Relaxed surfaces of GdCsRu4Si2As2 (P4/mmm)

Miller indices refer to the conventional cell with roughly a = 4.2 Å, c = 12.0 Å. A slab's termination, or an adsorbate's site, needn't be the most stable one. Unless it was free, the lattice is the bulk crystal's, which may come from another functional.

A (001) slab (4 As, 2 Cs, 2 Gd, 8 Ru and 4 Si atoms, net moment 14.1 μB), relaxed in r2SCAN:
20
Lattice="5.8908 0 0 0 5.8908 0 0 0 28.3433" pbc="T T F"
Cs 2.945 0 8.541
As 0 0 10.577
As 2.945 2.945 10.577
Ru 1.462 1.483 11.784
Ru 4.429 1.483 11.784
Ru 1.462 4.408 11.784
Ru 4.429 4.408 11.784
Si 2.945 0 12.888
Si 0 2.945 12.931
Gd 0 0 14.172
Gd 2.945 2.945 14.172
Si 2.945 0 15.412
Si 0 2.945 15.455
Ru 1.483 1.462 16.56
Ru 4.408 1.462 16.56
Ru 1.483 4.429 16.56
Ru 4.408 4.429 16.56
As 0 0 17.766
As 2.945 2.945 17.766
Cs 0 2.945 19.803

A (211) slab (12 As, 6 Cs, 6 Gd, 24 Ru and 12 Si atoms, net moment 38.8 μB), relaxed in r2SCAN:
60
Lattice="9.3141 0 0 -3.7256 12.1075 0 0 0 27.0355" pbc="T T F"
As 1.749 3.524 8.233
Cs 4.944 6.472 8.527
Ru 0.178 10.601 8.566
Si 8.4 0.228 8.668
Ru 6.646 1.816 8.791
Gd 2.149 0.366 8.918
As -1.787 9.399 9.25
Ru 0.027 2.469 9.389
Ru 2.825 10.971 9.39
As 7.484 3.938 9.781
Si 4.605 1.813 9.907
Ru 5.654 10.687 10.105
Ru 2.761 3.167 10.295
Cs 0.847 6.878 10.267
Si 0.881 11.643 10.45
As 3.763 9.502 11.082
Ru 5.581 3.45 11.176
Gd 7.373 0.817 11.276
Ru -0.944 10.449 11.252
Si 0.987 2.173 11.52
As 3.696 4.796 11.876
Ru -0.898 3.546 12.037
Si -2.741 11.78 11.985
Ru 1.87 10.522 12.201
Cs 6.503 7.23 12.519
Gd 3.71 1.146 12.738
Ru 1.865 3.758 13.029
Ru 4.698 10.736 13.029
Si 6.516 2.813 13.205
As -0.025 9.561 13.333
As 0.025 5.126 13.702
Si 2.798 11.874 13.83
Ru 4.617 3.951 14.006
Ru -1.865 10.929 14.007
Gd 0.015 1.434 14.297
Cs 2.811 7.457 14.517
Ru 7.444 4.165 14.835
Ru 0.898 11.141 14.999
Si 2.741 2.907 15.05
As 5.618 9.891 15.16
Si 2.738 0.407 15.515
Gd 5.666 1.762 15.76
Ru 0.944 4.238 15.783
Ru 3.733 11.237 15.859
As 5.551 5.185 15.954
Si -0.881 3.043 16.585
Ru -2.761 11.52 16.741
Cs -0.847 7.809 16.768
Ru 3.66 4 16.931
Si 8.435 0.766 17.128
As 1.83 10.749 17.255
Ru 3.699 0.11 17.647
Ru 6.489 3.716 17.646
As 1.787 5.288 17.785
Gd 1.577 2.213 18.117
Ru 6.394 0.763 18.244
Si 4.64 2.351 18.368
Ru -0.178 4.086 18.47
Cs 4.37 8.215 18.508
As -1.749 11.163 18.802

A (101) slab (6 As, 3 Cs, 3 Gd, 12 Ru and 6 Si atoms, net moment 22.7 μB), relaxed in r2SCAN with the first 12 atoms held:
30
Lattice="4.1654 0 0 0 12.6677 0 0 0 28.1816" pbc="T T F"
As 0 0.654 12.124
Ru 0 6.987 12.124
Si 2.083 8.052 12.494
Si 2.083 10.436 13.324
As 0 5.165 13.695
Ru 0 11.5 13.695
Ru 2.083 6.302 14.091
Cs 2.083 2.225 14.876
Gd 0 8.559 14.876
Ru 2.083 10.815 15.662
Ru 0 5.617 16.058
As 0 11.952 16.058
Ru 0 8.437 8.315
Si 2.083 9.432 8.67
Si 2.083 11.77 9.457
As 0 6.545 9.729
Ru 0 0.086 9.828
Ru 2.083 7.661 10.183
Cs 2.083 3.575 10.632
Gd 0 9.93 10.904
Ru 2.083 12.186 11.755
Si 2.083 6.718 16.372
Si 2.083 9.053 17.185
Ru 0 10.106 17.642
As 0 3.967 17.899
Ru 2.083 5.056 17.99
Gd 0 7.181 18.728
Cs 2.083 0.646 18.978
Ru 2.083 9.295 19.486
As 0 10.209 20.08

A (112) slab (8 As, 4 Cs, 4 Gd, 16 Ru and 8 Si atoms, net moment 26.9 μB), relaxed in r2SCAN:
40
Lattice="5.8908 0 0 0 13.335 0 0 0 26.4174" pbc="T T F"
As 0 2.806 8.156
Cs 2.945 5.398 8.593
Si 0 10.885 8.921
Ru 1.625 1.427 9.14
Ru 4.265 1.427 9.14
Gd 2.945 12.045 9.414
Ru 1.595 9.336 9.553
Ru 4.296 9.336 9.553
Si 0 13.18 9.887
As 0 7.577 10.132
As 2.945 2.032 11.064
Si 2.945 9.668 11.426
Ru 1.46 0.22 11.719
Ru 4.431 0.22 11.719
Cs 0 4.117 11.74
Gd 0 10.718 11.934
Ru 1.469 7.925 12.036
Ru 4.422 7.925 12.036
Si 2.945 11.914 12.567
As 2.945 6.197 12.818
As 0 0.632 13.6
Si 0 8.251 13.85
Ru 1.476 12.239 14.381
Ru 4.414 12.239 14.381
Gd 2.945 9.446 14.483
Cs 2.945 2.713 14.678
Ru 1.485 6.61 14.699
Ru 4.405 6.61 14.699
Si 0 10.496 14.991
As 0 4.797 15.354
As 2.945 12.587 16.286
Si 2.945 6.985 16.53
Ru 1.35 10.828 16.865
Ru 4.54 10.828 16.865
Gd 0 8.12 17.004
Ru 1.32 5.402 17.278
Ru 4.571 5.402 17.278
Si 2.945 9.28 17.496
Cs 0 1.432 17.825
As 2.945 4.023 18.261

A (213) slab (14 As, 7 Cs, 7 Gd, 28 Ru and 14 Si atoms, net moment 46 μB), relaxed in r2SCAN:
70
Lattice="9.3141 0 0 -1.8628 13.2042 0 0 0 27.8596" pbc="T T F"
Cs 1.187 7.98 8.426
Ru -0.601 12.164 8.351
As 3.625 10.982 8.597
Si 6.622 13.194 8.686
Ru 0.18 3.986 8.906
As 7.489 5.274 8.939
Gd 1.834 1.56 9.064
Ru 1.79 12.268 9.159
Si 4.509 3.13 9.378
Ru 2.691 4.467 9.658
Ru 4.684 12.667 9.847
Cs 6.485 8.938 10.125
Si 4.682 0.867 10.274
Ru 5.595 4.903 10.322
Gd 7.533 2.415 10.523
As 3.713 6.419 10.644
As 0.044 11.394 10.552
Ru -1.822 12.944 10.808
Si 0.948 3.83 11.055
Ru 8.393 5.294 11.171
Ru 2.826 0.184 11.644
Si 0.947 1.553 12.066
Ru 1.868 5.736 12.074
As 5.568 12.276 12.081
Cs 2.823 9.747 12.204
Gd 3.717 3.164 12.345
As 0.006 7.215 12.33
Ru 5.596 0.59 12.433
Si 6.515 4.707 12.508
Ru 4.639 6.117 12.859
Ru 8.375 0.946 13.303
Si 6.527 2.395 13.627
Ru 7.434 6.554 13.656
As 1.9 13.077 13.831
Gd 0 3.942 13.93
Cs -0.931 10.544 13.93
As 5.551 8.011 14.029
Ru 1.88 1.33 14.204
Si 2.787 5.49 14.233
Ru 0.939 6.938 14.557
Ru 4.675 1.767 15
Si 2.799 3.177 15.352
Ru 3.718 7.294 15.426
As -0.006 0.669 15.529
Gd 5.598 4.72 15.515
Cs 4.628 11.341 15.656
Ru 7.446 2.148 15.786
Si 8.367 6.332 15.794
As 1.883 8.812 15.779
Ru 6.488 7.7 16.215
Ru 0.921 2.59 16.689
Si 8.366 4.054 16.805
Ru -0.041 8.145 17.052
As 5.601 1.465 17.216
Gd 1.781 5.469 17.336
As 7.408 9.695 17.307
Ru 3.719 2.981 17.537
Si 4.633 7.017 17.585
Cs 0.967 12.151 17.735
Ru 2.767 8.421 18.012
Ru 6.623 3.417 18.201
Si 4.805 4.754 18.482
Ru 5.662 8.821 18.701
Gd 7.48 6.324 18.796
As 1.825 2.61 18.921
Ru -0.18 3.899 18.954
Si 0.829 7.895 19.173
As 3.826 10.107 19.263
Cs 6.265 13.108 19.433
Ru 8.052 8.924 19.509

A (212) slab (12 As, 6 Cs, 6 Gd, 24 Ru and 12 Si atoms, net moment 40.3 μB), relaxed in r2SCAN with the first 23 atoms held:
60
Lattice="9.3141 0 0 1.8628 12.53 0 0 0 26.8725" pbc="T T F"
As 9.314 6.2 11.568
Ru 10.246 12.464 11.568
Cs 2.794 8.757 11.747
Ru 4.657 5.051 11.926
As 5.588 11.315 11.926
Si 6.52 1.287 12.122
Ru 1.863 0.211 12.458
Gd 9.314 2.769 12.636
Ru 7.451 5.328 12.815
Si 2.794 4.251 13.15
Ru 4.657 0.488 13.347
As 5.588 6.754 13.347
Cs 8.383 9.311 13.526
Ru 0.931 5.605 13.705
As 1.863 11.869 13.705
Si 2.794 1.841 13.901
Ru 7.451 0.765 14.236
Gd 5.588 3.323 14.415
Ru 3.726 5.881 14.594
Si 8.383 4.805 14.929
Ru 0.931 1.042 15.125
As 1.863 7.308 15.125
Cs 4.657 9.865 15.304
Cs 1.414 7.443 8.018
As 3.931 10.61 8.324
Si 4.637 1.205 8.849
Ru 2.884 2.864 8.782
Ru 1.991 11.69 9.047
Gd 7.672 1.505 9.091
Ru 5.594 3.46 9.406
As 3.807 5.068 9.54
Si 0.78 3.144 9.749
Ru 4.78 12.23 9.733
Cs 6.462 8.155 9.778
As 9.238 10.975 9.891
Ru 8.275 4.427 10.226
Si 0.971 0.829 10.392
Ru 7.418 12.341 10.584
Ru 1.872 4.767 11.005
Gd 3.703 2.327 11.256
Si 6.526 3.627 11.506
Si 8.383 2.474 15.536
Ru 6.535 6.198 15.489
As 7.484 12.433 15.542
Gd 1.888 3.751 15.794
Ru 3.725 1.325 16.043
Ru 9.351 6.272 16.473
Si 4.643 5.258 16.637
Ru 6.656 1.686 16.838
As 7.528 7.616 17.179
Si 4.809 2.957 17.273
Ru 2.665 6.327 17.318
As 1.802 1.045 17.509
Ru 9.31 2.626 17.644
Cs 10.154 10.576 17.693
Gd 7.228 4.571 17.984
Ru 5.47 6.867 18.051
Si 0.936 4.862 18.208
Ru 2.724 3.245 18.272
As 3.478 7.863 18.784

A (111) slab (8 As, 4 Cs, 4 Gd, 16 Ru and 8 Si atoms, net moment 27.9 μB), relaxed in r2SCAN with the first 17 atoms held:
40
Lattice="5.8908 0 0 2.9454 12.3205 0 0 0 27.5182" pbc="T T F"
As 2.945 2.785 11.909
Ru 4.418 8.944 11.909
Ru 7.363 8.944 11.909
Cs 5.891 5.104 12.48
Ru 1.473 1.264 13.051
Ru 4.418 1.264 13.051
As 2.945 7.423 13.051
Si 5.891 9.687 13.608
Gd 2.945 10.912 13.91
Si 5.891 12.138 14.212
As 5.891 2.081 14.769
Ru 4.418 8.24 14.769
Ru 7.363 8.24 14.769
Cs 2.945 4.4 15.34
Ru 1.473 0.56 15.911
Ru 4.418 0.56 15.911
As 5.891 6.719 15.911
Gd 5.891 0.274 7.977
Si 2.945 0.267 8.79
As 5.891 3.12 8.999
Cs 2.945 5.876 9.342
Ru 4.476 10.703 9.263
Ru 7.306 10.703 9.263
As 5.891 8.728 9.901
Ru 1.519 1.702 10.115
Ru 4.372 1.702 10.115
Si 2.945 10.473 11.001
Si 5.891 0.456 11.437
Gd 5.891 11.552 11.46
Si 2.945 9.061 16.373
Gd 5.891 10.303 16.37
Si 2.945 11.338 16.759
Ru 4.46 7.832 17.667
Ru 7.322 7.832 17.667
As 2.945 0.634 17.999
Ru 4.39 11.093 18.527
Ru 7.392 11.093 18.527
Cs 5.891 3.725 18.585
As 2.945 6.441 18.715
Si 5.891 9.216 18.977

A (101) slab (6 As, 3 Cs, 3 Gd, 12 Ru and 6 Si atoms, net moment 22.3 μB), relaxed in r2SCAN with the first 10 atoms held:
30
Lattice="4.1654 0 0 0 12.6677 0 0 0 27.3513" pbc="T T F"
Si 2.083 11.805 12.124
Ru 0 0.202 12.494
As 0 6.535 12.494
Ru 2.083 7.672 12.89
Cs 2.083 3.595 13.676
Gd 0 9.928 13.676
Ru 2.083 12.185 14.461
As 0 0.654 14.857
Ru 0 6.987 14.857
Si 2.083 8.052 15.227
Si 2.083 12.513 8.284
As 0 8.358 8.422
Ru 0 0.941 8.499
Ru 2.083 9.278 9.008
Cs 2.083 5.142 9.446
Gd 0 11.214 9.916
Ru 2.083 0.791 10.463
As 0 1.938 10.698
Ru 0 8.335 10.872
Si 2.083 9.399 11.338
Si 2.083 10.458 16.013
Ru 0 11.522 16.479
As 0 5.251 16.653
Ru 2.083 6.398 16.888
Gd 0 8.643 17.435
Cs 2.083 2.047 17.905
Ru 2.083 10.579 18.343
Ru 0 6.248 18.852
As 0 11.499 18.929
Si 2.083 7.344 19.067

A (201) slab (10 As, 5 Cs, 5 Gd, 20 Ru and 10 Si atoms, net moment 37.4 μB), relaxed in r2SCAN with the first 19 atoms held:
50
Lattice="4.1654 0 0 0 24.2864 0 0 0 26.2295" pbc="T T F"
Ru 2.083 1.639 11.268
Ru 0 13.783 11.268
As 0 2.826 11.474
Cs 2.083 17.322 11.884
As 0 7.532 12.294
Ru 2.083 8.718 12.5
Ru 0 20.861 12.5
Si 2.083 21.971 12.693
Gd 0 11.072 12.91
Si 2.083 0.172 13.126
Ru 0 1.282 13.32
Ru 2.083 13.425 13.32
As 0 14.612 13.526
Cs 2.083 4.821 13.936
As 0 19.318 14.346
Ru 0 8.361 14.552
Ru 2.083 20.504 14.552
Si 2.083 9.471 14.745
Gd 0 22.858 14.962
As 0 8.604 8.041
Ru 2.083 9.599 8.487
Ru 0 21.678 8.499
Si 2.083 22.723 8.688
Gd 0 11.778 8.869
Si 2.083 0.877 9.063
As 0 15.069 9.216
Ru 0 1.916 9.294
Ru 2.083 13.979 9.264
Cs 2.083 5.632 9.483
As 0 20.053 10.21
Ru 0 9.088 10.429
Ru 2.083 21.227 10.472
Si 2.083 10.205 10.718
Gd 0 23.576 10.82
Si 2.083 12.629 11.14
Si 2.083 11.929 15.119
Ru 2.083 0.965 15.351
Ru 0 13.051 15.39
As 0 2.161 15.577
Cs 2.083 16.519 16.313
Ru 0 20.274 16.517
As 0 6.979 16.62
Ru 2.083 8.063 16.559
Si 2.083 21.312 16.743
Gd 0 10.335 16.937
Si 2.083 23.768 17.154
Ru 0 0.531 17.297
Ru 2.083 12.57 17.34
As 0 13.565 17.77
Cs 2.083 4.021 18.027

A (212) slab (12 As, 6 Cs, 6 Gd, 24 Ru and 12 Si atoms, net moment 37.6 μB), relaxed in r2SCAN with the first 22 atoms held:
60
Lattice="9.3141 0 0 1.8628 12.53 0 0 0 26.8725" pbc="T T F"
Ru 5.588 11.08 11.568
Gd 1.863 1.108 11.747
Ru 9.314 3.666 11.926
Si 4.657 2.59 12.261
As 7.451 5.092 12.457
Ru 8.383 11.357 12.458
Cs 10.246 7.65 12.636
Ru 2.794 3.943 12.815
As 3.726 10.207 12.816
Si 4.657 0.18 13.012
Ru 1.863 11.634 13.347
Gd 7.451 1.662 13.526
Ru 5.588 4.22 13.705
Si 0.931 3.144 14.04
As 3.726 5.646 14.236
Ru 4.657 11.91 14.236
Cs 6.52 8.204 14.415
Ru 8.383 4.497 14.594
As 9.314 10.761 14.594
Si 0.931 0.734 14.79
Ru 7.451 12.187 15.125
Gd 3.726 2.216 15.304
Gd 9.178 0.037 8.507
Ru 7.703 2.554 8.534
Cs 8.604 6.403 8.679
As 5.62 3.716 8.784
Si 2.65 1.485 8.856
As 1.715 9.329 9.075
Ru 6.797 10.534 9.078
Ru 0.843 2.778 9.347
Si 4.74 11.672 9.477
Ru 9.222 10.587 9.813
Gd 5.639 0.643 9.944
Ru 3.74 3.099 10.098
Cs 4.589 7.09 10.518
Si 8.385 1.975 10.644
Ru 2.809 10.808 10.586
As 1.87 4.549 10.656
Ru 6.524 3.391 10.994
As 7.423 9.557 11.145
Si 10.243 12.13 11.29
Ru 1.854 4.778 15.48
Si 6.509 3.705 15.808
As 9.331 6.326 15.907
Ru 10.233 12.457 16.031
Si 6.513 1.379 16.406
Ru 4.646 5.049 16.412
As 5.583 11.307 16.416
Cs 2.867 8.711 16.567
Ru 1.825 0.207 16.963
Gd 9.287 2.727 17.073
Ru 7.581 5.284 17.191
Si 2.756 4.171 17.545
Ru 4.779 0.489 17.706
As 5.741 6.521 17.865
Ru 9.99 5.305 17.974
Si 2.994 1.832 18.151
As 1.79 12.003 18.218
Cs 8.117 9.465 18.45
Ru 7.25 0.771 18.471

A (203) slab (12 As, 6 Cs, 6 Gd, 24 Ru and 12 Si atoms, net moment 44.8 μB), relaxed in r2SCAN with the first 29 atoms held:
60
Lattice="4.1654 0 0 0 26.9932 0 0 0 30.226" pbc="T T F"
As 0 11.861 12.806
Gd 0 21.208 12.988
As 0 3.563 13.171
Si 2.083 8.83 13.573
Ru 2.083 4.63 13.728
Ru 0 18.126 13.728
Cs 2.083 0.481 13.911
Ru 0 9.83 14.094
Ru 2.083 23.326 14.094
Si 2.083 19.125 14.25
As 0 24.393 14.652
Gd 0 6.748 14.834
As 0 16.095 15.017
Si 2.083 21.363 15.419
Ru 0 3.666 15.574
Ru 2.083 17.162 15.574
Cs 2.083 13.014 15.757
Ru 2.083 8.865 15.94
Ru 0 22.362 15.94
Si 2.083 4.665 16.096
As 0 9.932 16.498
Gd 0 19.28 16.68
As 0 1.634 16.863
Si 2.083 6.902 17.265
Ru 2.083 2.701 17.42
Ru 0 16.198 17.42
Cs 2.083 25.546 17.603
Ru 0 7.901 17.786
Ru 2.083 21.398 17.786
Ru 0 7.569 8.327
Si 2.083 8.498 8.836
As 0 5.498 9.466
Si 2.083 10.703 9.951
Ru 2.083 6.535 10.077
Ru 0 20.117 10.178
Ru 0 11.632 10.451
Si 2.083 21.043 10.677
Gd 0 8.659 11.108
As 0 18.036 11.294
Cs 2.083 14.966 11.758
Si 2.083 23.247 11.77
Ru 0 5.58 11.887
Ru 2.083 19.073 11.909
Ru 2.083 10.791 12.278
Ru 0 24.166 12.292
Si 2.083 6.588 12.418
Si 2.083 17.239 17.885
Gd 0 4.841 18.441
As 0 22.46 18.382
As 0 14.284 18.994
Si 2.083 19.416 19.012
Ru 2.083 15.355 19.241
Ru 2.083 6.864 19.551
Cs 2.083 10.892 19.58
Ru 0 20.358 19.645
As 0 7.683 20.238
Gd 0 17.264 20.316
Ru 2.083 19.192 21.309
Cs 2.083 22.821 21.529
As 0 19.938 22.099
